Relaxed point defects in CuBTe2 (I-42d)

Each is one defect in a periodic cell, named by the atoms that it adds and removes. Nearby atoms may have rearranged, and its site needn't be the most stable one. Unless it was free, the lattice is the bulk crystal's, which may come from another functional.

Te in place of one Cu atom (B12Cu11Te25, charge +1), relaxed in r2SCAN:
48
Lattice="2.838 -8.5142 -5.3742 2.838 8.5142 -5.3742 8.5142 -2.838 5.3742" pbc="T T T"
Cu 5.749 -2.84 -8.023
Te 4.292 -4.434 -6.683
Te 7.134 -1.184 -6.712
Te 4.292 1.238 -6.704
Cu 2.865 -2.81 -5.359
Cu 8.535 -2.802 -5.365
B 5.688 -0.002 -5.371
B 5.712 -5.668 -5.337
Cu 2.846 2.804 -5.338
Cu 8.426 2.88 -5.274
B 5.758 5.583 -5.322
Te 4.539 -7.16 -4.07
Te 6.93 -4.225 -4.025
Te 4.472 -1.409 -4.016
Te 10.147 -1.389 -4.037
Te 6.893 1.4 -3.978
Te 4.466 4.217 -4.008
Te 12.43 -4.421 -3.872
B 5.745 -8.487 -2.681
Cu 2.935 -5.758 -2.715
Cu 8.508 -5.664 -2.677
B 5.696 -2.842 -2.676
B 11.354 -2.79 -2.662
Cu 2.881 0.01 -2.673
Cu 8.527 -0.014 -2.666
B 5.664 2.799 -2.668
Cu 8.723 5.505 -2.523
Te 9.464 -9.146 -1.755
Te 1.635 -1.777 -1.384
Te 6.987 -7.141 -1.28
Te 4.288 -4.108 -1.35
Te 9.941 -4.047 -1.329
Te 7.1 -1.615 -1.32
Te 4.262 1.616 -1.306
Te 9.97 1.607 -1.338
Te 7.062 4.044 -1.334
Te 10.635 5.539 -0.694
B 8.476 2.805 -0.061
B 8.515 -2.832 0.007
Cu 5.628 -0.038 0.009
B 8.418 -8.329 0.074
Te 7.384 -4.327 1.306
Te 7.275 1.456 1.269
Te 9.819 -7.126 1.364
Te 4.115 -1.508 1.404
Te 9.73 -1.426 1.403
B 8.571 0.123 2.628
B 8.61 -5.746 2.671

Te in place of one Cu atom (B12Cu11Te25, charge +2, atomic moments summing to 0.7 μB), relaxed in r2SCAN:
48
Lattice="2.838 -8.5142 -5.3742 2.838 8.5142 -5.3742 8.5142 -2.838 5.3742" pbc="T T T"
Cu 5.722 2.75 -8.098
Cu 5.754 -2.837 -8.031
Te 4.285 -4.426 -6.701
Te 7.118 -1.185 -6.707
Te 4.272 1.236 -6.698
B 5.703 -5.667 -5.358
Cu 2.873 -2.808 -5.362
Cu 8.5 -2.809 -5.366
B 5.686 0.007 -5.365
B 11.22 0.167 -5.292
Cu 2.844 2.806 -5.327
Cu 8.453 2.88 -5.266
B 5.776 5.548 -5.317
Te 4.511 -7.146 -4.083
Te 6.913 -4.237 -4.021
Te 4.476 -1.409 -4.019
Te 10.119 -1.398 -4.034
Te 6.897 1.406 -3.981
Te 4.47 4.213 -4.004
Te 12.434 -4.422 -3.871
B 5.714 -8.495 -2.675
Cu 8.517 -5.655 -2.691
B 5.695 -2.844 -2.671
B 11.341 -2.792 -2.663
Cu 2.905 0.014 -2.665
Cu 8.515 -0.011 -2.663
B 5.677 2.81 -2.668
Cu 8.697 5.551 -2.52
Te 9.491 -9.152 -1.706
Te 4.293 -4.135 -1.366
Te 1.675 -1.808 -1.398
Te 6.988 -7.139 -1.315
Te 9.938 -4.053 -1.325
Te 7.105 -1.619 -1.316
Te 4.277 1.621 -1.299
Te 9.971 1.597 -1.34
Te 7.067 4.058 -1.321
Te 10.7 5.549 -0.7
B 8.495 2.813 -0.069
B 8.526 -2.828 0.018
Cu 5.637 -0.042 0.012
Te 9.797 -7.119 1.332
Te 7.391 -4.321 1.334
Te 7.284 1.465 1.264
Te 4.114 -1.496 1.405
Te 9.74 -1.429 1.414
B 8.578 0.135 2.606
B 8.616 -5.758 2.686

Te in place of one B atom (B11Cu12Te25, charge +3), relaxed in r2SCAN:
48
Lattice="2.838 -8.5142 -5.3742 2.838 8.5142 -5.3742 8.5142 -2.838 5.3742" pbc="T T T"
Cu 5.585 -2.923 -8.235
Te 7.362 -1.509 -7.191
Te 4.022 1.449 -7.044
Te 4.263 -4.422 -6.714
B 5.683 -5.633 -5.39
Cu 8.461 -2.836 -5.382
Te 5.674 -0.104 -5.375
B 5.708 5.622 -5.379
Cu 8.617 2.798 -5.305
Te 4.498 -7.098 -4.1
Te 12.531 -4.208 -4.075
Te 10.019 -1.375 -4.099
Te 4.487 4.187 -4.07
Te 6.87 -4.224 -4.02
Te 7.135 1.658 -3.671
Te 4.11 -1.683 -3.587
B 5.804 -8.501 -2.862
Cu 2.889 -5.648 -2.809
B 11.219 -2.847 -2.812
Cu 8.511 -5.635 -2.696
B 11.356 2.82 -2.698
B 5.662 -2.96 -2.56
B 5.682 2.95 -2.567
Cu 8.561 -0.032 -2.54
Cu 2.734 0.089 -2.496
Te 9.933 -9.714 -1.364
Te 7.099 -7.293 -1.392
Te 4.253 -4.21 -1.258
Te 9.951 -4.067 -1.33
Te 1.384 -1.681 -1.271
Te 7.104 -1.675 -1.297
Te 4.292 1.674 -1.29
Te 9.949 1.653 -1.28
Te 7.145 4.153 -1.287
B 8.476 -8.533 -0.062
Cu 11.341 -11.318 -0.012
Cu 11.324 -5.712 0.027
B 8.551 -2.858 0.02
Cu 5.766 0.035 -0.05
Cu 11.298 -0.015 0.016
B 8.497 2.859 0
Te 4.171 -1.439 1.234
Te 9.674 -7.113 1.309
Te 7.329 -4.244 1.372
Te 9.729 -1.417 1.387
Te 7.293 1.451 1.353
Cu 5.708 -2.822 2.671
B 8.511 0.043 2.684

Te in place of one B atom (B11Cu12Te25, charge +1), relaxed in r2SCAN:
48
Lattice="2.838 -8.5142 -5.3742 2.838 8.5142 -5.3742 8.5142 -2.838 5.3742" pbc="T T T"
Cu 5.649 -2.902 -8.216
Te 7.405 -1.425 -7.176
Te 3.99 1.58 -7.103
Te 4.295 -4.413 -6.722
B 5.711 -5.636 -5.395
Cu 2.879 -2.856 -5.355
Cu 8.473 -2.85 -5.436
Te 5.452 -0.224 -5.42
B 5.704 5.629 -5.379
Cu 14.128 -2.777 -5.322
Cu 8.601 2.754 -5.26
Te 4.525 -7.094 -4.102
Te 9.992 -1.374 -4.137
Te 4.495 4.18 -4.078
Te 6.897 -4.219 -4.026
Te 12.511 -4.197 -4.023
Te 7.044 1.518 -3.756
Te 4.101 -1.757 -3.441
B 5.867 -8.505 -2.895
Cu 2.925 -5.581 -2.866
B 11.212 -2.767 -2.802
Cu 8.54 -5.612 -2.701
B 11.349 2.821 -2.658
Cu 8.559 -0.044 -2.553
B 5.696 2.904 -2.618
B 5.674 -3.019 -2.51
Cu 2.68 0.087 -2.426
Te 9.933 -9.706 -1.353
Te 7.114 -7.264 -1.403
Te 9.988 -4.046 -1.32
Te 7.148 -1.72 -1.307
Te 9.91 1.642 -1.29
Te 4.293 1.661 -1.312
Te 7.128 4.126 -1.324
Te 4.261 -4.254 -1.21
Te 1.327 -1.659 -1.196
B 8.469 -8.504 -0.06
Cu 5.801 0.031 -0.102
B 8.562 -2.88 0.043
Cu 11.283 0.017 0.022
B 8.491 2.877 0.001
Te 4.214 -1.427 1.184
Te 9.675 -7.06 1.276
Te 7.296 1.446 1.344
Te 7.32 -4.261 1.395
Te 9.75 -1.422 1.393
Cu 5.7 -2.809 2.665
B 8.529 0.038 2.686

Te in place of one B atom (B11Cu12Te25, charge +2, atomic moments summing to 0.7 μB), relaxed in r2SCAN:
48
Lattice="2.838 -8.5142 -5.3742 2.838 8.5142 -5.3742 8.5142 -2.838 5.3742" pbc="T T T"
Cu 5.608 -2.936 -8.235
Te 7.37 -1.484 -7.185
Te 4.005 1.503 -7.072
Te 4.274 -4.426 -6.72
B 5.692 -5.641 -5.391
Cu 8.461 -2.833 -5.391
Cu 14.158 -2.804 -5.361
Te 5.607 -0.121 -5.382
B 5.709 5.632 -5.379
Cu 8.618 2.791 -5.286
Te 4.506 -7.104 -4.098
Te 10.007 -1.369 -4.111
Te 4.498 4.181 -4.08
Te 6.879 -4.227 -4.022
Te 12.523 -4.208 -4.046
Te 7.117 1.619 -3.69
Te 4.101 -1.733 -3.552
B 5.827 -8.511 -2.871
Cu 2.907 -5.617 -2.828
B 11.214 -2.816 -2.807
Cu 8.519 -5.633 -2.699
B 11.354 2.824 -2.673
B 5.695 2.941 -2.582
B 5.662 -2.986 -2.545
Cu 8.566 -0.04 -2.538
Cu 2.726 0.086 -2.489
Te 9.93 -9.717 -1.353
Te 7.099 -7.283 -1.392
Te 9.959 -4.058 -1.33
Te 7.118 -1.693 -1.308
Te 9.935 1.648 -1.28
Te 4.293 1.672 -1.307
Te 7.134 4.149 -1.287
Te 4.258 -4.226 -1.234
Te 1.373 -1.662 -1.246
B 8.472 -8.519 -0.059
Cu 5.781 0.04 -0.079
Cu 11.334 -5.716 0
B 8.551 -2.864 0.026
Cu 11.291 -0.003 0.017
B 8.495 2.867 0.005
Te 4.194 -1.43 1.212
Te 9.671 -7.09 1.3
Te 7.33 -4.246 1.386
Te 9.734 -1.417 1.385
Te 7.294 1.448 1.35
Cu 5.701 -2.819 2.671
B 8.512 0.035 2.686

Cu in place of one Te atom (B12Cu13Te23, charge +1), loosely relaxed in r2SCAN:
48
Lattice="2.838 -8.5142 -5.3742 2.838 8.5142 -5.3742 8.5142 -2.838 5.3742" pbc="T T T"
Cu 5.673 -2.845 -8.057
B 8.44 -0.024 -8.049
Te 4.306 1.217 -6.774
Te 4.219 -4.436 -6.724
Te 7.067 -1.243 -6.7
B 5.562 -5.699 -5.367
Cu 8.516 -2.872 -5.357
B 5.67 -0.013 -5.372
Cu 2.875 2.804 -5.397
Cu 8.5 2.825 -5.379
B 5.671 5.658 -5.388
Cu 2.905 -8.369 -5.235
Te 6.822 -4.276 -4.056
Te 10.138 -1.407 -4.052
Cu 4.78 -7.106 -4.004
Te 12.595 -4.227 -4.005
Te 4.429 -1.417 -4.036
Te 6.879 1.42 -4.017
Te 4.45 4.238 -4.033
Cu 2.91 -5.803 -2.829
Cu 8.485 -5.662 -2.724
B 11.348 -2.855 -2.679
B 5.675 -2.842 -2.706
Cu 2.828 0.009 -2.694
Cu 8.514 0 -2.698
B 5.664 2.831 -2.675
B 11.355 2.881 -2.64
Te 7.057 -7.295 -1.391
Te 4.246 -4.106 -1.406
Te 9.901 -4.059 -1.36
Te 7.106 4.078 -1.356
Te 9.954 -9.733 -1.312
Te 1.432 -1.555 -1.275
Te 7.074 -1.592 -1.345
Te 4.19 1.63 -1.314
Te 9.945 1.603 -1.34
B 8.523 -8.495 -0.003
Cu 11.317 -5.661 -0.009
B 8.497 -2.816 -0.022
Cu 5.65 0.024 0.001
B 8.544 2.85 -0.016
Te 7.293 -4.259 1.319
Te 4.018 -1.382 1.343
Te 9.736 -1.409 1.334
Te 7.296 1.435 1.328
Te 9.747 -7.083 1.355
Cu 5.689 -2.81 2.659
B 8.514 0 2.68

Cu in place of one Te atom (B12Cu13Te23, charge -1), loosely relaxed in r2SCAN:
48
Lattice="2.838 -8.5142 -5.3742 2.838 8.5142 -5.3742 8.5142 -2.838 5.3742" pbc="T T T"
Cu 5.671 -2.808 -8.13
B 8.342 0.002 -8.027
Te 4.234 -4.396 -6.803
Te 4.33 1.188 -6.777
Te 7.088 -1.313 -6.668
B 5.453 -5.728 -5.438
B 5.666 -0.061 -5.385
Cu 2.893 2.797 -5.404
Cu 8.53 -2.902 -5.322
Cu 3.105 -8.119 -5.082
Te 6.811 -4.323 -4.064
Te 12.61 -4.175 -4.087
Te 4.472 4.25 -4.054
Cu 5.084 -7.108 -4.027
Te 4.417 -1.449 -4.04
Te 10.14 -1.439 -4.021
Te 6.898 1.391 -4.046
Cu 3.08 -6.035 -2.985
Cu 8.47 -5.7 -2.714
B 5.668 -2.881 -2.723
B 11.355 -2.865 -2.69
Cu 2.837 0.007 -2.691
Cu 8.514 -0.016 -2.682
B 5.676 2.816 -2.715
Te 7.094 -7.373 -1.366
Te 4.24 -4.148 -1.44
Te 9.905 -4.085 -1.366
Te 4.207 1.66 -1.35
Te 7.112 4.063 -1.368
Te 9.994 -9.741 -1.303
Te 7.058 -1.626 -1.345
Te 9.956 1.602 -1.347
Te 1.433 -1.54 -1.249
B 8.536 -8.519 0.012
Cu 5.693 -5.719 -0.034
Cu 11.31 -5.701 -0.014
B 2.862 -2.862 -0.036
B 8.5 -2.838 -0.032
Cu 5.628 0.016 -0.009
B 8.545 2.853 -0.029
Te 7.306 -4.282 1.32
Te 9.731 -1.416 1.324
Te 7.287 1.43 1.305
Te 9.79 -7.152 1.39
Te 4.018 -1.408 1.368
B 8.551 -5.649 2.726
Cu 5.718 -2.826 2.684
B 8.497 0.027 2.66

Cu in place of one Te atom (B12Cu13Te23, charge -3), loosely relaxed in r2SCAN:
48
Lattice="2.838 -8.5142 -5.3742 2.838 8.5142 -5.3742 8.5142 -2.838 5.3742" pbc="T T T"
Cu 5.829 2.206 -8.474
Cu 5.653 -2.821 -8.17
B 8.195 0.081 -8.188
Te 4.279 -4.38 -6.765
Te 7.054 -1.286 -6.733
Te 4.276 1.165 -6.738
B 5.623 -5.658 -5.411
Cu 8.566 -2.779 -5.367
B 5.658 -0.061 -5.392
Cu 2.837 -2.867 -5.319
Cu 3.006 -8.094 -4.876
Cu 5.02 -7.04 -4.129
Te 6.943 -4.236 -4.089
Te 12.567 -4.202 -4.116
Te 6.925 1.397 -4.083
Te 4.467 4.222 -4.102
Te 4.447 -1.433 -3.988
Te 10.191 -1.412 -4.012
B 5.695 2.811 -2.761
Cu 8.432 -5.728 -2.658
B 5.705 -2.917 -2.722
B 11.331 -2.9 -2.68
Cu 8.513 -0.023 -2.687
Cu 2.817 0.015 -2.641
Te 4.282 -4.251 -1.524
Te 9.924 1.624 -1.355
Te 4.25 1.693 -1.352
Te 7.098 4.082 -1.389
Te 10.018 -9.748 -1.275
Te 7.126 -7.451 -1.328
Te 9.91 -4.123 -1.325
Te 7.076 -1.641 -1.333
Te 1.402 -1.541 -1.203
Cu 5.761 -5.72 -0.064
B 2.882 -2.921 -0.104
B 8.51 -2.853 -0.011
Cu 5.631 -0.006 -0.013
Cu 11.35 -0.048 -0.039
B 8.479 2.843 -0.021
B 8.632 -8.459 0.064
Te 7.286 -4.254 1.333
Te 3.938 -1.409 1.275
Te 7.261 1.406 1.338
Te 9.72 -1.404 1.355
Te 9.845 -7.115 1.519
B 8.554 -5.634 2.716
Cu 5.681 -2.742 2.677
B 8.507 0.03 2.712

Cu in place of one Te atom (B12Cu13Te23, charge -2, atomic moments summing to 0.6 μB), relaxed in r2SCAN:
48
Lattice="2.838 -8.5142 -5.3742 2.838 8.5142 -5.3742 8.5142 -2.838 5.3742" pbc="T T T"
Cu 5.668 -2.813 -8.139
B 8.338 0.041 -8.065
Te 4.259 -4.398 -6.781
Te 7.093 -1.3 -6.696
Te 4.297 1.18 -6.748
B 5.535 -5.711 -5.418
B 5.673 -0.058 -5.395
Cu 2.871 2.803 -5.399
Cu 8.539 -2.862 -5.327
Cu 3.024 -8.055 -4.967
Cu 5.065 -7.099 -4.061
Te 6.865 -4.289 -4.055
Te 12.599 -4.184 -4.098
Te 6.916 1.399 -4.069
Te 4.478 4.241 -4.069
Te 4.441 -1.435 -4.015
Te 10.155 -1.432 -4.014
Cu 2.979 -6.25 -3.141
Cu 8.466 -5.718 -2.688
B 5.678 -2.893 -2.709
B 11.347 -2.884 -2.682
Cu 2.829 0.006 -2.664
Cu 8.516 -0.011 -2.685
B 5.697 2.816 -2.735
Te 4.225 -4.182 -1.48
Te 7.1 -7.394 -1.355
Te 4.234 1.678 -1.354
Te 7.116 4.076 -1.373
Te 9.983 -9.74 -1.312
Te 9.911 -4.103 -1.344
Te 7.073 -1.628 -1.341
Te 9.942 1.617 -1.348
Te 1.407 -1.53 -1.22
Cu 5.707 -5.7 -0.06
B 2.867 -2.874 -0.059
B 8.562 -8.503 0.028
Cu 11.338 -5.702 0.021
B 8.508 -2.842 -0.022
Cu 5.632 0.007 -0.016
B 8.517 2.851 -0.018
Te 7.298 -4.271 1.32
Te 3.997 -1.408 1.328
Te 9.732 -1.41 1.34
Te 7.276 1.417 1.318
Te 9.811 -7.143 1.431
B 8.554 -5.641 2.721
Cu 5.694 -2.796 2.658
B 8.502 0.03 2.681

B in place of one Te atom (B13Cu12Te23, charge +1), loosely relaxed in r2SCAN:
48
Lattice="2.838 -8.5142 -5.3742 2.838 8.5142 -5.3742 8.5142 -2.838 5.3742" pbc="T T T"
Cu 5.645 -2.875 -8.025
Te 7.079 -1.134 -6.824
Te 4.301 1.26 -6.812
Te 4.293 -4.535 -6.656
Cu 8.443 -2.813 -5.464
B 5.644 0.021 -5.414
B 11.298 0.015 -5.368
B 5.634 5.655 -5.407
B 5.503 -5.924 -5.133
Cu 3.118 -8.009 -4.865
B 4.855 -7.082 -4.059
Te 6.867 -4.296 -4.059
Te 4.453 -1.437 -4.073
Te 10.075 -1.437 -4.057
Te 6.873 1.438 -4.064
Te 4.425 4.229 -4.056
Te 12.595 -4.215 -4.033
Cu 3.175 -6.163 -3.144
B 5.467 -8.288 -2.958
Cu 8.508 -5.654 -2.705
B 5.676 -2.862 -2.708
B 11.328 -2.835 -2.68
Cu 2.836 -0.038 -2.694
Cu 8.472 0.013 -2.725
B 5.625 2.823 -2.67
Cu 8.494 5.702 -2.66
B 11.319 2.897 -2.626
Te 4.204 -4.152 -1.509
Te 7.074 -7.268 -1.425
Te 7.107 -1.632 -1.366
Te 9.915 1.604 -1.355
Te 9.96 -9.742 -1.284
Te 9.933 -4.08 -1.346
Te 4.245 1.545 -1.326
Te 7.08 4.051 -1.346
Te 1.384 -1.527 -1.248
Cu 5.655 -5.659 -0.057
Cu 11.34 -5.719 0.01
B 8.499 -2.845 -0.001
Cu 5.712 -0.038 -0.002
Cu 11.355 -0.031 -0.041
B 8.511 2.838 0.014
Te 7.26 -4.251 1.322
Te 4.017 -1.395 1.295
Te 9.746 -1.439 1.336
Te 9.716 -7.109 1.359
Te 7.301 1.408 1.357
B 8.524 -0.009 2.728

B in place of one Te atom (B13Cu12Te23, charge -1), loosely relaxed in r2SCAN:
48
Lattice="2.838 -8.5142 -5.3742 2.838 8.5142 -5.3742 8.5142 -2.838 5.3742" pbc="T T T"
Cu 5.631 -2.831 -8
Te 7.094 -1.118 -6.804
Te 4.286 1.265 -6.785
Te 4.293 -4.548 -6.641
Cu 8.437 -2.799 -5.419
B 5.645 -0.001 -5.427
Cu 2.852 2.828 -5.388
B 5.643 5.662 -5.411
Cu 2.854 -2.896 -5.35
B 5.541 -5.954 -5.136
Cu 3.146 -8.01 -4.91
B 4.841 -7.119 -4.063
Te 10.092 -1.426 -4.053
Te 6.853 -4.289 -4.046
Te 12.58 -4.201 -4.027
Te 4.453 -1.43 -4.04
Te 6.85 1.434 -4.038
Te 4.424 4.267 -4.017
Cu 3.107 -6.221 -3.224
B 5.528 -8.243 -2.947
Cu 8.511 -5.637 -2.691
B 5.668 -2.882 -2.702
B 11.333 -2.826 -2.681
Cu 2.837 -0.01 -2.687
Cu 8.49 0.014 -2.717
B 5.629 2.829 -2.671
B 11.326 2.885 -2.639
Te 4.186 -4.156 -1.49
Te 7.075 -7.245 -1.389
Te 7.102 -1.639 -1.359
Te 9.933 -9.735 -1.286
Te 9.952 -4.085 -1.323
Te 4.251 1.565 -1.286
Te 9.901 1.619 -1.332
Te 7.069 4.077 -1.339
Te 1.381 -1.515 -1.24
B 8.467 -8.47 -0.026
Cu 5.638 -5.648 -0.01
B 8.519 -2.845 -0.015
Cu 5.712 -0.048 0.009
B 8.501 2.863 0.012
Te 7.27 -4.236 1.332
Te 4.001 -1.383 1.316
Te 9.727 -1.41 1.349
Te 9.726 -7.117 1.387
Te 7.29 1.418 1.363
Cu 5.661 -2.799 2.706
B 8.511 0.006 2.727

B in place of one Te atom (B13Cu12Te23, charge -3), loosely relaxed in r2SCAN:
48
Lattice="2.838 -8.5142 -5.3742 2.838 8.5142 -5.3742 8.5142 -2.838 5.3742" pbc="T T T"
Cu 6.106 0.084 -10.259
B 7.692 -0.052 -8.788
Cu 5.639 -3.002 -7.969
Te 7.041 -1.214 -6.861
Te 4.373 1.273 -6.861
Te 4.166 -4.523 -6.567
B 5.681 -0.025 -5.483
Cu 8.42 -2.92 -5.429
Cu 2.911 2.801 -5.418
B 4.833 -5.661 -4.666
Te 7.008 1.404 -4.196
Te 10.16 -1.47 -4.099
Te 4.458 -1.389 -4.062
Te 4.514 4.214 -4.055
B 4.639 -7.101 -4.019
Te 6.706 -4.34 -4.005
Te 12.598 -4.324 -4.012
Cu 3.284 -5.78 -3.139
Cu 8.546 -0.025 -2.766
B 5.78 2.712 -2.802
B 5.703 -2.797 -2.683
B 11.386 -2.848 -2.715
Cu 2.911 0.054 -2.653
Cu 8.468 -5.637 -2.64
Te 4.292 -4.07 -1.381
Te 9.943 1.59 -1.357
Te 4.335 1.736 -1.41
Te 7.119 4.031 -1.394
Te 7.239 -7.422 -1.348
Te 9.929 -4.017 -1.348
Te 1.439 -1.579 -1.316
Te 7.093 -1.542 -1.338
Te 10.041 -9.825 -1.208
Cu 5.856 -5.682 -0.119
B 2.875 -2.861 -0.051
B 8.631 -8.462 0.038
Cu 11.296 -5.629 0.003
B 8.519 -2.769 -0.02
Cu 5.589 0.032 -0.039
B 8.5 2.798 -0.011
Te 7.303 -4.201 1.335
Te 3.875 -1.317 1.302
Te 9.762 -1.385 1.363
Te 7.248 1.399 1.369
Te 9.792 -7.071 1.458
B 8.522 -5.636 2.703
Cu 5.644 -2.728 2.706
B 8.489 -0.012 2.761

B in place of one Te atom (B13Cu12Te23, charge -2, atomic moments summing to 0.7 μB), loosely relaxed in r2SCAN:
48
Lattice="2.838 -8.5142 -5.3742 2.838 8.5142 -5.3742 8.5142 -2.838 5.3742" pbc="T T T"
B 7.702 -0.049 -8.776
Cu 5.64 -2.98 -7.983
Te 7.042 -1.202 -6.853
Te 4.369 1.285 -6.861
Te 4.184 -4.523 -6.585
B 5.681 0.002 -5.479
Cu 8.429 -2.903 -5.434
Cu 2.904 2.809 -5.42
Cu 3.273 -8.416 -4.878
B 4.882 -5.663 -4.686
Te 6.995 1.415 -4.17
Te 10.158 -1.459 -4.093
Te 4.464 -1.395 -4.076
Te 4.502 4.219 -4.054
B 4.665 -7.107 -4.028
Te 6.735 -4.332 -4.001
Te 12.594 -4.313 -4.01
Cu 3.291 -5.785 -3.162
Cu 8.549 -0.015 -2.763
B 5.745 2.733 -2.779
B 5.71 -2.78 -2.681
B 11.381 -2.835 -2.711
Cu 2.851 0 -2.709
Cu 8.461 -5.646 -2.617
Te 4.313 -4.074 -1.395
Te 4.321 1.62 -1.437
Te 9.941 1.594 -1.358
Te 7.103 4.033 -1.385
Te 7.217 -7.431 -1.338
Te 9.93 -4.011 -1.347
Te 1.427 -1.586 -1.312
Te 7.103 -1.538 -1.341
Te 10.032 -9.825 -1.204
Cu 5.856 -5.689 -0.109
B 2.869 -2.866 -0.057
B 8.62 -8.46 0.045
Cu 11.302 -5.632 -0.005
B 8.511 -2.774 -0.014
Cu 5.632 0.026 -0.003
B 8.5 2.808 -0.009
Te 7.299 -4.202 1.343
Te 9.749 -1.38 1.345
Te 3.886 -1.326 1.299
Te 9.795 -7.069 1.444
Te 7.263 1.415 1.388
B 8.519 -5.637 2.707
Cu 5.637 -2.737 2.713
B 8.484 -0.021 2.767

B in place of one Cu atom (B13Cu11Te24, charge +2), loosely relaxed in r2SCAN:
48
Lattice="2.838 -8.5142 -5.3742 2.838 8.5142 -5.3742 8.5142 -2.838 5.3742" pbc="T T T"
Cu 5.682 -2.823 -8.085
B 8.456 -0.079 -8.048
Te 4.246 -4.432 -6.743
Te 7.071 -1.276 -6.659
Te 4.287 1.256 -6.699
B 5.632 -5.688 -5.462
B 14.183 -2.84 -5.371
B 5.658 -0.001 -5.366
Cu 8.476 2.825 -5.403
Cu 2.868 2.868 -5.368
Cu 8.497 -2.907 -5.315
B 11.332 -0.037 -5.314
B 5.656 5.725 -5.316
Te 4.335 -7.175 -4.097
Te 12.683 -4.18 -4.082
Te 6.818 -4.32 -3.995
Te 4.436 -1.433 -4.03
Te 10.117 -1.443 -4.009
Te 6.888 1.421 -4.028
Te 4.461 4.266 -4.015
Cu 2.825 -5.667 -2.721
Cu 8.516 -5.686 -2.693
B 5.648 -2.835 -2.682
B 11.411 -2.779 -2.695
Cu 2.832 0.006 -2.693
Cu 8.505 0.008 -2.701
B 5.682 2.832 -2.69
Cu 8.529 5.663 -2.682
Te 7.107 -7.331 -1.367
Te 9.962 -4.065 -1.397
Te 7.099 -1.604 -1.358
Te 9.954 1.595 -1.373
Te 10.003 -9.846 -1.286
Te 4.189 -4.021 -1.347
Te 1.346 -1.486 -1.295
Te 4.255 1.597 -1.346
Te 7.102 4.062 -1.335
B 8.534 -2.825 -0.059
B 8.576 2.844 -0.087
Cu 11.337 -5.665 -0.004
Cu 5.716 0.028 0.02
Te 7.266 -4.238 1.269
Te 9.768 -1.421 1.304
Te 9.72 -7.057 1.362
Te 4.078 -1.389 1.374
Te 7.356 1.446 1.357
B 8.435 -5.62 2.664
B 8.585 -0.038 2.666

B in place of one Cu atom (B13Cu11Te24, charge +1, atomic moments summing to 0.6 μB), loosely relaxed in r2SCAN:
48
Lattice="2.838 -8.5142 -5.3742 2.838 8.5142 -5.3742 8.5142 -2.838 5.3742" pbc="T T T"
Cu 5.689 -2.812 -8.105
B 8.454 -0.054 -8.085
Te 4.253 -4.428 -6.755
Te 7.079 -1.259 -6.684
Te 4.264 1.25 -6.696
B 5.618 -5.706 -5.462
B 5.656 -0.006 -5.373
B 11.261 0.06 -5.375
Cu 8.489 2.85 -5.363
Cu 8.512 -2.883 -5.337
Cu 2.845 2.855 -5.341
B 5.736 5.633 -5.349
Te 4.308 -7.182 -4.111
Te 12.683 -4.161 -4.102
Te 6.833 -4.314 -4.039
Te 4.431 -1.437 -4.025
Te 10.12 -1.413 -4.031
Te 6.897 1.405 -4.019
Te 4.48 4.248 -4.015
Cu 2.782 -5.669 -2.735
Cu 8.513 -5.672 -2.714
B 5.664 -2.859 -2.698
B 11.401 -2.783 -2.717
Cu 2.823 -0.019 -2.662
Cu 8.509 -0.008 -2.68
B 5.688 2.819 -2.689
B 11.322 2.885 -2.666
Te 7.035 -7.248 -1.387
Te 4.247 -4.096 -1.371
Te 9.952 -4.063 -1.393
Te 9.948 1.597 -1.355
Te 7.09 -1.622 -1.345
Te 4.257 1.594 -1.343
Te 7.111 4.067 -1.347
Te 9.957 -9.735 -1.225
Te 1.424 -1.586 -1.234
B 8.569 2.855 -0.069
Cu 11.337 -5.667 -0.011
B 8.528 -2.832 -0.032
Cu 5.708 0.017 0.029
Te 9.688 -7.038 1.341
Te 7.292 -4.243 1.326
Te 9.749 -1.428 1.348
Te 4.094 -1.423 1.379
Te 7.347 1.446 1.354
Cu 5.74 -2.816 2.739
B 8.54 -0.023 2.688
B 8.525 -2.858 5.29
